Relaxed structures: Fm-3m SrO(100) on F-43m BN(110)

5 cells of SrO(100) on 7 of BN(110), with [011] along [001]; the film is strained by −0.8% and −1.8% in the plane and +0.9% along its normal. The learned potential PET-MAD placed the film on the substrate, for up to three pairs of terminations. DFT then relaxed up to 6 Å on each side of the interface, with the rest of the substrate held and the rest of the film rigid, and the same atoms of each slab alone.

The interface (77 B, 77 N, 35 O and 35 Sr atoms), relaxed in r2SCAN+rVV10:
224
Lattice="0 3.6106 0 -17.8714 0 0 0 0 44.8" pbc="T T F"
N -16.595 2.765 6.967
N -14.042 2.765 6.967
N -11.489 2.765 6.967
N -8.936 2.765 6.967
N -6.383 2.765 6.967
N -3.83 2.765 6.967
N -1.277 2.765 6.967
B -15.319 3.421 7.186
B -12.766 3.421 7.186
B -10.213 3.421 7.186
B -7.66 3.421 7.186
B -5.107 3.421 7.186
B -2.554 3.421 7.186
B -0.001 3.421 7.186
N -15.319 0.923 8.208
N -12.766 0.923 8.208
N -10.213 0.923 8.208
N -7.66 0.923 8.208
N -5.106 0.923 8.208
N -2.553 0.923 8.208
N 0 0.923 8.208
B -16.596 1.801 8.19
B -14.042 1.801 8.19
B -11.489 1.801 8.19
B -8.936 1.801 8.19
B -6.383 1.801 8.19
B -3.83 1.801 8.19
B -1.277 1.801 8.19
N -16.595 2.706 9.515
N -14.042 2.706 9.515
N -11.489 2.706 9.515
N -8.936 2.706 9.515
N -6.383 2.706 9.515
N -3.83 2.706 9.515
N -1.277 2.706 9.515
B -15.318 3.607 9.531
B -12.765 3.607 9.531
B -10.212 3.607 9.531
B -7.659 3.607 9.531
B -5.106 3.607 9.531
B -2.553 3.607 9.531
B 0 3.607 9.531
N -15.318 0.903 10.783
N -12.765 0.903 10.783
N -10.212 0.903 10.783
N -7.659 0.903 10.783
N -5.106 0.903 10.783
N -2.553 0.903 10.783
N 0 0.903 10.783
B -16.595 1.805 10.783
B -14.042 1.805 10.783
B -11.489 1.805 10.783
B -8.936 1.805 10.783
B -6.383 1.805 10.783
B -3.83 1.805 10.783
B -1.276 1.805 10.783
B -15.318 0 12.06
B -12.765 0 12.06
B -10.212 0 12.06
B -7.659 0 12.06
B -5.106 0 12.06
B -2.553 0 12.06
B 0 0 12.06
N -16.595 2.708 12.06
N -14.042 2.708 12.06
N -11.489 2.708 12.06
N -8.936 2.708 12.06
N -6.383 2.708 12.06
N -3.83 2.708 12.06
N -1.276 2.708 12.06
N -15.318 0.903 13.336
N -12.765 0.903 13.336
N -10.212 0.903 13.336
N -7.659 0.903 13.336
N -5.106 0.903 13.336
N -2.553 0.903 13.336
N 0 0.903 13.336
B -16.595 1.805 13.336
B -14.042 1.805 13.336
B -11.489 1.805 13.336
B -8.936 1.805 13.336
B -6.383 1.805 13.336
B -3.83 1.805 13.336
B -1.276 1.805 13.336
B -15.318 0 14.613
B -12.765 0 14.613
B -10.212 0 14.613
B -7.659 0 14.613
B -5.106 0 14.613
B -2.553 0 14.613
B 0 0 14.613
N -16.595 2.708 14.613
N -14.042 2.708 14.613
N -11.489 2.708 14.613
N -8.936 2.708 14.613
N -6.383 2.708 14.613
N -3.83 2.708 14.613
N -1.276 2.708 14.613
N -15.318 0.903 15.889
N -12.765 0.903 15.889
N -10.212 0.903 15.889
N -7.659 0.903 15.889
N -5.106 0.903 15.889
N -2.553 0.903 15.889
N 0 0.903 15.889
B -16.595 1.805 15.889
B -14.042 1.805 15.889
B -11.489 1.805 15.889
B -8.936 1.805 15.889
B -6.383 1.805 15.889
B -3.83 1.805 15.889
B -1.276 1.805 15.889
B -15.318 3.601 17.149
B -12.766 3.601 17.149
B -10.207 3.595 17.132
B -7.643 3.6 17.147
B -2.57 3.6 17.147
B -0.005 3.595 17.131
B -5.106 0.015 17.219
N -16.589 2.702 17.157
N -14.042 2.703 17.169
N -11.495 2.701 17.157
N -8.94 2.699 17.151
N -6.383 2.71 17.168
N -3.829 2.709 17.168
N -1.273 2.699 17.151
N -17.866 0.912 18.444
N -10.218 0.912 18.444
N -15.318 0.918 18.478
N -12.767 0.918 18.478
N -7.669 0.909 18.457
N -5.107 0.933 18.511
N -2.543 0.909 18.458
B -16.596 1.791 18.468
B -14.042 1.799 18.488
B -11.488 1.79 18.468
B -8.931 1.782 18.458
B -6.357 1.806 18.512
B -3.856 1.805 18.513
B -1.282 1.782 18.458
B -10.207 3.421 19.445
B -0.006 3.421 19.445
B -15.331 3.448 19.539
B -12.754 3.448 19.539
B -7.665 3.418 19.475
B -2.548 3.418 19.475
N -8.962 2.738 19.692
N -6.434 2.74 19.728
N -3.778 2.74 19.728
N -1.251 2.738 19.692
N -16.605 2.751 19.699
N -14.043 2.767 19.726
N -11.479 2.752 19.699
B -5.106 3.533 19.984
O -5.106 0.459 21.324
Sr -7.024 2.12 22.135
Sr -3.188 2.12 22.135
Sr -17.588 2.163 22.224
Sr -10.496 2.163 22.224
Sr -14.042 2.156 22.313
O -15.82 0.389 22.374
O -12.263 0.389 22.374
O -8.643 0.374 22.42
O -1.569 0.374 22.42
Sr -8.694 0.353 24.844
Sr -1.518 0.353 24.844
O -6.806 2.16 24.784
O -3.406 2.16 24.784
Sr -15.831 0.359 24.863
Sr -12.253 0.359 24.863
Sr -5.106 0.353 24.934
O -17.639 2.165 24.865
O -14.042 2.168 24.892
O -10.445 2.165 24.865
O -15.829 0.358 27.447
O -12.255 0.358 27.447
O -8.68 0.358 27.447
O -5.106 0.358 27.447
O -1.532 0.358 27.447
Sr -17.616 2.163 27.447
Sr -14.042 2.163 27.447
Sr -10.467 2.163 27.447
Sr -6.893 2.163 27.447
Sr -3.319 2.163 27.447
Sr -15.829 0.358 30.045
Sr -12.255 0.358 30.045
Sr -8.68 0.358 30.045
Sr -5.106 0.358 30.045
Sr -1.532 0.358 30.045
O -17.616 2.163 30.045
O -14.042 2.163 30.045
O -10.467 2.163 30.045
O -6.893 2.163 30.045
O -3.319 2.163 30.045
O -15.829 0.358 32.644
O -12.255 0.358 32.644
O -8.68 0.358 32.644
O -5.106 0.358 32.644
O -1.532 0.358 32.644
Sr -17.616 2.163 32.644
Sr -14.042 2.163 32.644
Sr -10.467 2.163 32.644
Sr -6.893 2.163 32.644
Sr -3.319 2.163 32.644
Sr -15.829 0.359 35.241
Sr -12.254 0.359 35.241
Sr -8.68 0.359 35.241
Sr -5.106 0.359 35.241
Sr -1.532 0.359 35.241
O -17.617 2.165 35.237
O -14.043 2.165 35.237
O -10.468 2.165 35.237
O -6.894 2.165 35.237
O -3.32 2.165 35.237
O -15.83 0.354 37.736
O -12.255 0.354 37.736
O -8.681 0.354 37.736
O -5.107 0.354 37.736
O -1.533 0.354 37.736
Sr -17.616 2.163 37.815
Sr -14.042 2.163 37.815
Sr -10.467 2.163 37.815
Sr -6.893 2.163 37.815
Sr -3.319 2.163 37.815

The strained slab of Fm-3m SrO(100) alone (35 O and 35 Sr atoms), relaxed in r2SCAN+rVV10:
70
Lattice="0 3.6106 0 -17.8714 0 0 0 0 28.8" pbc="T T F"
Sr -17.615 2.172 6.649
Sr -14.041 2.172 6.649
Sr -10.467 2.172 6.649
Sr -6.893 2.172 6.649
Sr -3.318 2.172 6.649
O -15.828 0.365 6.712
O -12.254 0.365 6.712
O -8.68 0.365 6.712
O -5.106 0.365 6.712
O -1.531 0.365 6.712
Sr -15.828 0.367 9.215
Sr -12.254 0.367 9.215
Sr -8.68 0.367 9.215
Sr -5.105 0.367 9.215
Sr -1.531 0.367 9.215
O -17.615 2.172 9.189
O -14.041 2.172 9.189
O -10.467 2.172 9.189
O -6.892 2.172 9.189
O -3.318 2.172 9.189
O -15.828 0.367 11.802
O -12.253 0.367 11.802
O -8.679 0.367 11.802
O -5.105 0.367 11.802
O -1.531 0.367 11.802
Sr -17.615 2.172 11.802
Sr -14.041 2.172 11.802
Sr -10.466 2.172 11.802
Sr -6.892 2.172 11.802
Sr -3.318 2.172 11.802
Sr -15.828 0.367 14.4
Sr -12.253 0.367 14.4
Sr -8.679 0.367 14.4
Sr -5.105 0.367 14.4
Sr -1.531 0.367 14.4
O -17.615 2.172 14.4
O -14.041 2.172 14.4
O -10.466 2.172 14.4
O -6.892 2.172 14.4
O -3.318 2.172 14.4
O -15.828 0.367 16.998
O -12.253 0.367 16.998
O -8.679 0.367 16.998
O -5.105 0.367 16.998
O -1.531 0.367 16.998
Sr -17.615 2.172 16.998
Sr -14.041 2.172 16.998
Sr -10.466 2.172 16.998
Sr -6.892 2.172 16.998
Sr -3.318 2.172 16.998
Sr -15.827 0.368 19.596
Sr -12.253 0.368 19.596
Sr -8.679 0.368 19.596
Sr -5.105 0.368 19.596
Sr -1.53 0.368 19.596
O -17.616 2.174 19.592
O -14.041 2.174 19.592
O -10.467 2.174 19.592
O -6.893 2.174 19.592
O -3.318 2.174 19.592
O -15.829 0.363 22.091
O -12.254 0.363 22.091
O -8.68 0.363 22.091
O -5.106 0.363 22.091
O -1.531 0.363 22.091
Sr -17.615 2.172 22.17
Sr -14.041 2.172 22.17
Sr -10.466 2.172 22.17
Sr -6.892 2.172 22.17
Sr -3.318 2.172 22.17
